Relaxed crystal structures

Sr2ScIn3O8 (Pmn21), relaxed in r2SCAN:
{"group": "Pmn2_1", "cell": {"a": 3.248, "b": 9.821, "c": 11.486}, "sites": [["Sr", "2a", 0, 0.5043, 0.652], ["Sr", "2a", 0, 0.0079, 0.8477], ["Sc", "2a", 0, 0.1703, 0.1071], ["In", "2a", 0, 0.6702, 0.3955], ["In", "2a", 0, 0.1776, 0.6103], ["In", "2a", 0, 0.6818, 0.8863], ["O", "2a", 0, 0.9617, 0.1643], ["O", "2a", 0, 0.4578, 0.3336], ["O", "2a", 0, 0.8709, 0.484], ["O", "2a", 0, 0.3672, 0.0241], ["O", "2a", 0, 0.2704, 0.7831], ["O", "2a", 0, 0.7724, 0.7126], ["O", "2a", 0, 0.168, 0.4234], ["O", "2a", 0, 0.6713, 0.0733]]}

Sr2LuIn3O8 (Pmn21), relaxed in r2SCAN:
{"group": "Pmn2_1", "cell": {"a": 3.29, "b": 9.916, "c": 11.56}, "sites": [["Sr", "2a", 0, 0.5049, 0.652], ["Sr", "2a", 0, 0.0072, 0.8474], ["Lu", "2a", 0, 0.1692, 0.1066], ["In", "2a", 0, 0.6667, 0.3927], ["In", "2a", 0, 0.1826, 0.6116], ["In", "2a", 0, 0.6806, 0.8888], ["O", "2a", 0, 0.9547, 0.1666], ["O", "2a", 0, 0.4559, 0.3335], ["O", "2a", 0, 0.8694, 0.4764], ["O", "2a", 0, 0.3723, 0.0206], ["O", "2a", 0, 0.2758, 0.7821], ["O", "2a", 0, 0.7696, 0.7178], ["O", "2a", 0, 0.1689, 0.426], ["O", "2a", 0, 0.6695, 0.074]]}

SrMgIn2O5 (Cmcm), relaxed in r2SCAN:
{"group": "Cmcm", "cell": {"a": 3.217, "b": 10.506, "c": 13.46}, "sites": [["Sr", "4c", 0, 0.5209, 0.25], ["Mg", "4a", 0, 0, 0], ["In", "8f", 0, 0.271, 0.107], ["O", "4c", 0, 0.1929, 0.25], ["O", "8f", 0, 0.3605, 0.5475], ["O", "8f", 0, 0.0929, 0.6302]]}

Sr2AlSbO6 (P-3m1), relaxed in r2SCAN:
{"group": "P-3m1", "cell": {"a": 5.545, "c": 13.717}, "sites": [["Sr", "2c", 0, 0, 0.2504], ["Sr", "2d", "1/3", "2/3", 0.0969], ["Sr", "2d", "1/3", "2/3", 0.394], ["Al", "1a", 0, 0, 0], ["Sb", "1b", 0, 0, 0.5], ["Sb", "2d", "1/3", "2/3", 0.844], ["Al", "2d", "1/3", "2/3", 0.6499], ["O", "6i", 0.5114, 0.4886, 0.2518], ["O", "6i", 0.8379, 0.1621, 0.08], ["O", "6i", 0.8335, 0.1665, 0.4166]]}
